Relaxed surfaces of BaSn2As2 (P42mc)

Miller indices refer to the conventional cell with roughly a = 8.3 Å, c = 9.3 Å. A slab's termination, or an adsorbate's site, needn't be the most stable one. Unless it was free, the lattice is the bulk crystal's, which may come from another functional.

A (110) slab (16 As, 8 Ba and 16 Sn atoms), relaxed in r2SCAN+rVV10 with the first 16 atoms held:
40
Lattice="9.2212 0 0 0 11.6772 0 0 0 26.5625" pbc="T T F"
Ba 4.587 0 11.809
Ba 9.198 0 11.809
As 2.33 2.627 11.837
As 6.94 2.627 11.782
As 2.33 9.051 11.782
As 6.94 9.051 11.837
Sn 7.855 4.824 12.824
Sn 3.244 6.853 12.824
Sn 1.081 3.909 13.739
Sn 5.692 7.768 13.739
As 2.33 0.028 14.436
As 6.94 11.649 14.436
Ba 4.794 2.919 14.729
Ba 0.184 8.758 14.729
As 2.33 5.811 15.022
As 6.94 5.867 15.022
Sn 5.327 1.132 7.989
Sn 0.717 10.546 7.989
As 6.929 5.668 8.614
As 2.318 6.009 8.614
As 7.815 0.39 8.898
As 3.204 11.288 8.898
Ba 0.116 3.454 9.254
Ba 4.727 8.223 9.254
Sn 5.63 3.629 9.7
Sn 1.019 8.048 9.7
Sn 3.294 4.843 10.745
Sn 7.905 6.834 10.745
Sn 1.209 1.964 15.816
Sn 5.819 9.714 15.816
Sn 7.989 0.829 16.735
Sn 3.379 10.848 16.735
Ba 8.939 5.098 17.313
Ba 4.328 6.579 17.313
As 2.66 3.409 17.508
As 7.271 8.268 17.508
As 6.488 2.739 17.665
As 1.878 8.938 17.665
Sn 4.248 1.524 18.445
Sn 8.859 10.154 18.445

A (100) slab (32 As, 16 Ba and 32 Sn atoms), relaxed in r2SCAN+rVV10 with the first 30 atoms held:
80
Lattice="8.2571 0 0 0 18.4424 0 0 0 32.3141" pbc="T T F"
Sn 4.129 3.244 13.463
Sn 4.129 12.465 13.463
As 1.837 2.33 14.28
As 6.42 2.33 14.28
As 1.877 6.94 14.32
As 6.38 6.94 14.32
As 1.837 11.551 14.28
As 6.42 11.551 14.28
As 1.877 16.162 14.32
As 6.38 16.162 14.32
Sn 4.129 5.692 14.757
Sn 4.129 14.913 14.757
Ba 4.129 0.184 16.157
Ba 0 4.587 16.157
Ba 0 9.198 16.157
Ba 4.129 9.405 16.157
Ba 0 13.808 16.157
Ba 0 18.419 16.157
Sn 4.129 5.692 17.557
Sn 4.129 14.913 17.557
As 1.837 2.33 18.034
As 6.42 2.33 18.034
As 1.877 6.94 17.995
As 6.38 6.94 17.995
As 1.837 11.551 18.034
As 6.42 11.551 18.034
As 1.877 16.162 17.995
As 6.38 16.162 17.995
Sn 4.129 3.244 18.851
Sn 4.129 12.465 18.851
Ba 0 13.749 8.336
Sn 4.129 14.947 8.648
Ba 0 0.017 8.818
Ba 4.129 9.413 9.087
As 1.874 6.942 9.712
As 6.383 6.942 9.712
As 1.893 15.957 9.709
As 6.364 15.957 9.709
As 1.718 2.545 9.904
As 6.539 2.545 9.904
Sn 4.129 5.706 9.928
As 1.916 11.705 9.857
As 6.341 11.705 9.857
Sn 4.129 3.006 10.619
Sn 4.129 12.912 10.62
Ba 0 4.85 11.735
Sn 1.421 1.075 12.049
Sn 6.837 1.075 12.049
Sn 2.662 7.864 12.043
Sn 5.595 7.864 12.043
Sn 1.399 10.354 11.998
Sn 6.858 10.354 11.998
Sn 2.691 17.018 11.957
Sn 5.566 17.018 11.957
Ba 0 14.025 12.177
Ba 0 4.804 20.137
Sn 1.399 1.133 20.317
Sn 6.858 1.133 20.317
Sn 1.421 10.297 20.265
Sn 6.837 10.297 20.265
Sn 2.662 17.085 20.271
Sn 5.595 17.085 20.271
Sn 2.691 7.797 20.357
Sn 5.566 7.797 20.357
Ba 0 14.071 20.579
Sn 4.129 3.691 21.694
Sn 4.129 12.227 21.695
As 1.718 11.766 22.41
As 6.539 11.766 22.41
Sn 4.129 14.927 22.386
As 1.916 2.483 22.457
As 6.341 2.483 22.457
As 1.893 6.736 22.605
As 6.364 6.736 22.605
As 1.874 16.163 22.602
As 6.383 16.163 22.602
Ba 4.129 0.192 23.227
Ba 0 9.238 23.497
Sn 4.129 5.726 23.666
Ba 0 4.528 23.978

A (110) slab (32 As, 16 Ba and 32 Sn atoms), relaxed in r2SCAN+rVV10 with the first 36 atoms held:
80
Lattice="9.2212 0 0 0 23.3545 0 0 0 27.4772" pbc="T T F"
Ba 4.587 0 11.809
Ba 9.198 0 11.809
As 2.33 2.627 11.837
As 6.94 2.627 11.782
As 2.33 9.051 11.782
As 6.94 9.051 11.837
Ba 4.587 11.677 11.809
Ba 9.198 11.677 11.809
As 2.33 14.304 11.837
As 6.94 14.304 11.782
As 2.33 20.728 11.782
As 6.94 20.728 11.837
Sn 7.855 4.824 12.824
Sn 3.244 6.853 12.824
Sn 7.855 16.501 12.824
Sn 3.244 18.53 12.824
Sn 1.081 3.909 13.739
Sn 5.692 7.768 13.739
Sn 1.081 15.587 13.739
Sn 5.692 19.445 13.739
As 2.33 0.028 14.436
As 6.94 11.649 14.436
As 2.33 11.705 14.436
As 6.94 23.327 14.436
Ba 4.794 2.919 14.729
Ba 0.184 8.758 14.729
Ba 4.794 14.597 14.729
Ba 0.184 20.435 14.729
As 2.33 5.811 15.022
As 6.94 5.867 15.022
As 2.33 17.488 15.022
As 6.94 17.544 15.022
Sn 1.081 1.929 15.719
Sn 5.692 9.748 15.719
Sn 1.081 13.606 15.719
Sn 5.692 21.425 15.719
Sn 5.055 1.081 7.936
Sn 0.445 22.274 7.936
As 7.107 5.54 8.597
As 2.305 5.766 8.622
As 6.915 17.588 8.622
As 2.496 17.814 8.597
As 2.61 0.173 9.165
Ba 0.217 3.082 9.226
Ba 4.828 20.273 9.226
As 7.221 23.182 9.165
Ba 4.754 7.798 9.264
Ba 0.143 15.557 9.264
As 2.329 10.106 9.518
As 6.94 13.249 9.518
Sn 5.665 3.565 9.654
Sn 1.061 7.784 9.683
Sn 5.672 15.571 9.683
Sn 1.055 19.789 9.654
Sn 3.377 4.769 10.807
Sn 7.869 6.805 10.765
Sn 3.259 16.55 10.765
Sn 7.987 18.586 10.807
Sn 7.767 1.188 16.602
Sn 3.157 22.167 16.602
Sn 3.304 10.846 16.794
Sn 7.915 12.508 16.794
Ba 9.098 5.515 17.405
Ba 4.457 6.516 17.359
As 7.214 8.368 17.425
As 2.603 14.986 17.425
Ba 9.067 16.839 17.359
Ba 4.487 17.84 17.405
As 2.534 3.178 17.504
As 7.145 20.176 17.504
As 1.837 8.835 17.619
As 6.448 14.52 17.619
As 6.568 3.249 17.687
As 1.958 20.106 17.687
Sn 3.281 0.919 18.602
Sn 8.839 10.149 18.555
Sn 4.228 13.206 18.555
Sn 7.892 22.435 18.602
Sn 6.026 1.28 19.457
Sn 1.415 22.075 19.457

A (001) slab (32 As, 16 Ba and 32 Sn atoms), relaxed in r2SCAN+rVV10 with the first 44 atoms held:
80
Lattice="11.6772 0 0 0 11.6772 0 0 0 34.0349" pbc="T T F"
Ba 0 0 12.303
Ba 5.839 5.839 12.303
Ba 8.758 2.919 12.511
Ba 2.919 8.758 12.511
Sn 3.909 1.929 13.408
Sn 1.929 3.909 13.408
Sn 9.748 7.768 13.408
Sn 7.768 9.748 13.408
As 2.627 0.028 14.656
As 0.028 2.627 14.656
As 5.811 3.212 14.656
As 3.212 5.811 14.656
As 8.465 5.867 14.656
As 5.867 8.465 14.656
As 11.649 9.051 14.656
As 9.051 11.649 14.656
Sn 6.853 1.014 15.571
Sn 10.663 4.824 15.571
Sn 1.014 6.853 15.571
Sn 4.824 10.663 15.571
Ba 0 0 16.914
Ba 5.839 5.839 16.914
Ba 2.919 2.919 17.121
Ba 8.758 8.758 17.121
Sn 7.768 1.929 18.018
Sn 9.748 3.909 18.018
Sn 1.929 7.768 18.018
Sn 3.909 9.748 18.018
As 9.051 0.028 19.267
As 11.649 2.627 19.267
As 5.867 3.212 19.267
As 8.465 5.811 19.267
As 3.212 5.867 19.267
As 5.811 8.465 19.267
As 0.028 9.051 19.267
As 2.627 11.649 19.267
Sn 4.824 1.014 20.181
Sn 1.014 4.824 20.181
Sn 10.663 6.853 20.181
Sn 6.853 10.663 20.181
Ba 0 0 21.524
Ba 5.839 5.839 21.524
Ba 8.758 2.919 21.732
Ba 2.919 8.758 21.732
Sn 9.887 4.048 8.389
Sn 4.049 9.888 8.389
Ba 2.503 2.503 8.622
Ba 8.342 8.342 8.622
Sn 7.882 2.044 8.906
Sn 2.045 7.883 8.905
As 5.659 2.977 9.774
As 2.977 5.66 9.774
As 11.499 8.815 9.774
As 8.815 11.498 9.774
As 11.33 2.593 10.184
As 8.431 5.491 10.184
As 5.492 8.431 10.184
As 2.592 11.33 10.184
Sn 4.743 0.87 11.01
Sn 0.87 4.744 11.01
Sn 10.582 6.709 11.01
Sn 6.708 10.582 11.01
Sn 3.902 1.885 22.71
Sn 1.937 3.953 22.71
Sn 9.792 7.776 22.71
Sn 7.724 9.741 22.71
As 3.147 6.012 23.742
As 5.666 8.53 23.742
As 0.173 8.986 23.742
As 2.691 11.504 23.742
As 8.948 0.122 23.836
As 11.555 2.729 23.835
As 5.961 3.109 23.836
As 8.568 5.717 23.835
Sn 6.59 0.752 24.649
Sn 10.925 5.087 24.648
Sn 1.324 7.162 25.357
Sn 4.514 10.352 25.357
Ba 5.739 5.938 25.595
Ba 0.099 11.578 25.595

A (101) slab (32 As, 16 Ba and 32 Sn atoms), relaxed in r2SCAN+rVV10 with the first 34 atoms held:
80
Lattice="12.3778 0 0 0 16.5141 0 0 0 28.1027" pbc="T T F"
Ba 1.344 0 11.872
Ba 1.344 8.257 11.872
Ba 7.687 0 12.01
As 4.349 1.837 12.043
Ba 1.498 4.129 12.01
Sn 5.575 4.129 12.044
As 4.349 6.42 12.043
Ba 7.687 8.257 12.01
As 4.349 10.095 12.043
Ba 1.498 12.386 12.01
Sn 5.575 12.386 12.044
As 4.349 14.677 12.043
Sn 9.967 2.694 14.051
Sn 9.967 5.563 14.051
Sn 9.967 10.951 14.051
Sn 9.967 13.82 14.051
Sn 6.536 4.129 14.641
Sn 6.536 12.386 14.641
As 1.845 1.837 14.84
As 1.845 6.42 14.84
As 1.845 10.095 14.84
As 1.845 14.677 14.84
Ba 4.779 0 14.947
Ba 4.779 8.257 14.947
As 7.758 1.877 15.148
As 7.758 6.38 15.148
As 7.758 10.134 15.148
As 7.758 14.637 15.148
Sn 11.79 1.4 15.684
Sn 11.79 6.857 15.684
Sn 11.79 9.657 15.684
Sn 11.79 15.114 15.684
Sn 1.981 4.129 16.058
Sn 1.981 12.386 16.058
Sn 12.213 3.654 8.107
Sn 12.213 12.86 8.107
Sn 2.972 5.291 8.239
Sn 2.972 11.223 8.239
As 7.157 1.88 8.747
As 7.157 14.634 8.747
Ba 9.774 0 8.876
As 0.591 6.049 8.885
As 0.591 10.465 8.885
As 7.493 6.467 8.968
Ba 10.296 8.257 8.953
As 7.493 10.047 8.968
As 2.499 2.904 9.127
As 2.499 13.61 9.127
Sn 4.713 1.418 9.467
Sn 5.018 6.848 9.511
Sn 5.018 9.666 9.511
Sn 4.713 15.097 9.467
Sn 7.578 4.106 9.997
Sn 7.578 12.408 9.997
Sn 10.37 4.028 10.388
Sn 10.37 12.486 10.388
As 10.858 1.822 11.71
As 10.929 6.254 11.705
As 10.929 10.26 11.705
As 10.858 14.692 11.71
Sn 4.702 4.14 16.76
Sn 4.702 12.374 16.76
Ba 9.047 4.131 17.455
Ba 9.047 12.383 17.455
Ba 8.299 0 17.866
Ba 8.287 8.257 17.861
Ba 1.808 0 18.008
Ba 1.86 8.257 18.003
As 11.375 1.908 18.221
As 5.44 2.066 18.218
As 5.357 6.261 18.19
As 11.381 6.359 18.221
As 11.381 10.155 18.221
As 5.357 10.253 18.19
As 5.44 14.448 18.218
As 11.375 14.606 18.221
Sn 0.497 4.131 18.616
Sn 0.497 12.383 18.616
Sn 5.881 4.182 19.792
Sn 5.881 12.332 19.792

A (112) slab (48 As, 24 Ba and 48 Sn atoms), relaxed in r2SCAN+rVV10 with the first 56 atoms held:
120
Lattice="14.8791 0 0 0 23.3545 0 0 0 26.6553" pbc="T T F"
Sn 2.347 1.014 11.518
Sn 9.786 4.824 11.518
Sn 2.347 12.692 11.518
Sn 9.786 16.501 11.518
Sn 13.613 7.768 11.615
Sn 6.174 9.748 11.615
Sn 13.613 19.445 11.615
Sn 6.174 21.425 11.615
As 0.515 5.867 11.8
As 7.955 11.649 11.8
As 0.515 17.544 11.8
As 7.955 23.327 11.8
Ba 11.415 0 11.944
Ba 3.975 5.839 11.944
Ba 11.415 11.677 11.944
Ba 3.975 17.516 11.944
As 7.495 5.867 12.163
As 0.056 11.649 12.163
As 7.495 17.544 12.163
As 0.056 23.327 12.163
As 12.851 2.627 13.808
As 5.412 3.212 13.808
As 5.456 8.465 13.773
As 12.895 9.051 13.773
As 12.851 14.304 13.808
As 5.412 14.889 13.808
As 5.456 20.142 13.773
As 12.895 20.728 13.773
Sn 6.796 1.014 13.879
Sn 14.236 4.824 13.879
Ba 1.813 8.758 13.916
Ba 9.252 8.758 13.916
Sn 6.796 12.692 13.879
Sn 14.236 16.501 13.879
Ba 1.813 20.435 13.916
Ba 9.252 20.435 13.916
Sn 3.146 1.929 14.006
Sn 10.585 3.909 14.006
Sn 3.146 13.606 14.006
Sn 10.585 15.587 14.006
Sn 12.644 6.853 15.137
Sn 5.204 10.663 15.137
Sn 12.644 18.53 15.137
Sn 5.204 22.34 15.137
Sn 9.031 1.929 15.234
Sn 1.592 3.909 15.234
Sn 9.031 13.606 15.234
Sn 1.592 15.587 15.234
As 10.812 0.028 15.418
As 3.372 5.811 15.418
As 10.812 11.705 15.418
As 3.372 17.488 15.418
Ba 14.272 0 15.562
Ba 6.833 5.839 15.562
Ba 14.272 11.677 15.562
Ba 6.833 17.516 15.562
Sn 3.561 2.116 7.443
Sn 3.561 13.794 7.443
Sn 14.625 0.05 7.93
Sn 11.112 3.095 7.877
Sn 14.625 11.727 7.93
Sn 11.112 14.772 7.877
As 12.657 5.279 8.287
As 12.657 16.957 8.287
As 5.396 0.382 8.389
As 5.396 12.059 8.389
Ba 1.073 6.07 8.615
Ba 8.777 11.449 8.629
Ba 1.073 17.747 8.615
Ba 8.777 23.126 8.629
As 12.259 0.664 8.666
As 12.259 12.341 8.666
As 3.807 4.328 9.111
As 3.807 16.005 9.111
As 1.93 2.798 9.557
As 1.93 14.476 9.557
Sn 11.451 6.692 10.146
Sn 7.555 7.657 10.146
Sn 11.451 18.369 10.146
Sn 7.555 19.335 10.146
As 9.833 2.591 10.202
Sn 0.149 9.841 10.199
Sn 4.023 10.785 10.189
As 9.833 14.268 10.202
Sn 0.149 21.518 10.199
Sn 4.023 22.462 10.189
As 2.503 8.63 10.386
As 9.924 8.85 10.398
As 2.503 20.307 10.386
As 9.924 20.527 10.398
Ba 6.456 2.798 10.503
Ba 6.456 14.475 10.503
Ba 13.646 3.053 10.631
Ba 13.646 14.731 10.631
As 2.887 0.008 15.797
As 2.887 11.685 15.797
As 10.404 5.787 15.888
As 10.404 17.464 15.888
As 14.599 7.913 16.89
As 14.599 19.59 16.89
Ba 4.807 2.441 17.038
Ba 4.807 14.119 17.038
As 8.271 8.49 17.244
As 8.271 20.167 17.244
Ba 11.599 3.032 17.271
Ba 11.599 14.709 17.271
As 8.164 2.998 17.497
As 8.164 14.676 17.497
As 0.318 3.791 17.617
Sn 1.909 6.307 17.643
Sn 6.67 10.471 17.622
Sn 9.809 10.604 17.634
As 0.318 15.468 17.617
Sn 1.909 17.984 17.643
Sn 6.67 22.148 17.622
Sn 9.809 22.281 17.634
Sn 13.526 5.878 18.13
Sn 13.526 17.555 18.13
Sn 8.105 0.874 19.123
Sn 8.105 12.551 19.123

A (112) slab (48 As, 24 Ba and 48 Sn atoms), relaxed in r2SCAN+rVV10 with the first 56 atoms held:
120
Lattice="14.8791 0 0 0 23.3545 0 0 0 26.6553" pbc="T T F"
Sn 2.347 1.014 11.518
Sn 9.786 4.824 11.518
Sn 2.347 12.692 11.518
Sn 9.786 16.501 11.518
Sn 13.613 7.768 11.615
Sn 6.174 9.748 11.615
Sn 13.613 19.445 11.615
Sn 6.174 21.425 11.615
As 0.515 5.867 11.8
As 7.955 11.649 11.8
As 0.515 17.544 11.8
As 7.955 23.327 11.8
Ba 11.415 0 11.944
Ba 3.975 5.839 11.944
Ba 11.415 11.677 11.944
Ba 3.975 17.516 11.944
As 7.495 5.867 12.163
As 0.056 11.649 12.163
As 7.495 17.544 12.163
As 0.056 23.327 12.163
As 12.851 2.627 13.808
As 5.412 3.212 13.808
As 5.456 8.465 13.773
As 12.895 9.051 13.773
As 12.851 14.304 13.808
As 5.412 14.889 13.808
As 5.456 20.142 13.773
As 12.895 20.728 13.773
Sn 6.796 1.014 13.879
Sn 14.236 4.824 13.879
Ba 1.813 8.758 13.916
Ba 9.252 8.758 13.916
Sn 6.796 12.692 13.879
Sn 14.236 16.501 13.879
Ba 1.813 20.435 13.916
Ba 9.252 20.435 13.916
Sn 3.146 1.929 14.006
Sn 10.585 3.909 14.006
Sn 3.146 13.606 14.006
Sn 10.585 15.587 14.006
Sn 12.644 6.853 15.137
Sn 5.204 10.663 15.137
Sn 12.644 18.53 15.137
Sn 5.204 22.34 15.137
Sn 9.031 1.929 15.234
Sn 1.592 3.909 15.234
Sn 9.031 13.606 15.234
Sn 1.592 15.587 15.234
As 10.812 0.028 15.418
As 3.372 5.811 15.418
As 10.812 11.705 15.418
As 3.372 17.488 15.418
Ba 14.272 0 15.562
Ba 6.833 5.839 15.562
Ba 14.272 11.677 15.562
Ba 6.833 17.516 15.562
Sn 3.568 2.12 7.438
Sn 3.568 13.797 7.438
Sn 14.669 0.065 7.937
Sn 11.175 3.097 7.922
Sn 14.669 11.742 7.937
Sn 11.175 14.775 7.922
As 12.671 5.289 8.305
As 12.671 16.967 8.305
As 5.4 0.389 8.387
As 5.4 12.067 8.387
As 12.288 0.661 8.65
Ba 1.094 6.073 8.616
Ba 8.755 11.417 8.641
As 12.288 12.338 8.65
Ba 1.094 17.751 8.616
Ba 8.755 23.094 8.641
As 3.818 4.33 9.107
As 3.818 16.007 9.107
As 1.939 2.804 9.552
As 1.939 14.481 9.552
Sn 7.542 7.645 10.116
Sn 7.542 19.322 10.116
As 9.842 2.589 10.191
Sn 11.437 6.706 10.155
Sn 0.15 9.841 10.201
Sn 4.028 10.79 10.188
As 9.842 14.266 10.191
Sn 11.437 18.383 10.155
Sn 0.15 21.518 10.201
Sn 4.028 22.468 10.188
As 2.505 8.635 10.375
As 9.922 8.856 10.413
As 2.505 20.313 10.375
As 9.922 20.534 10.413
Ba 6.463 2.806 10.506
Ba 6.463 14.483 10.506
Ba 13.684 3.045 10.656
Ba 13.684 14.722 10.656
As 2.882 -0.001 15.789
As 2.882 11.676 15.789
As 10.401 5.791 15.883
As 10.401 17.468 15.883
As 14.6 7.929 16.879
As 14.6 19.606 16.879
Ba 4.869 2.375 17.038
Ba 4.869 14.052 17.038
As 8.253 8.477 17.242
As 8.253 20.155 17.242
Ba 11.606 3.032 17.27
Ba 11.606 14.71 17.27
As 8.185 3.001 17.5
As 8.185 14.678 17.5
As 0.307 3.808 17.615
Sn 1.905 6.316 17.637
Sn 6.698 10.489 17.61
Sn 9.851 10.565 17.643
As 0.307 15.486 17.615
Sn 1.905 17.994 17.637
Sn 6.698 22.166 17.61
Sn 9.851 22.242 17.643
Sn 13.522 5.9 18.126
Sn 13.522 17.577 18.126
Sn 8.14 0.868 19.119
Sn 8.14 12.545 19.119
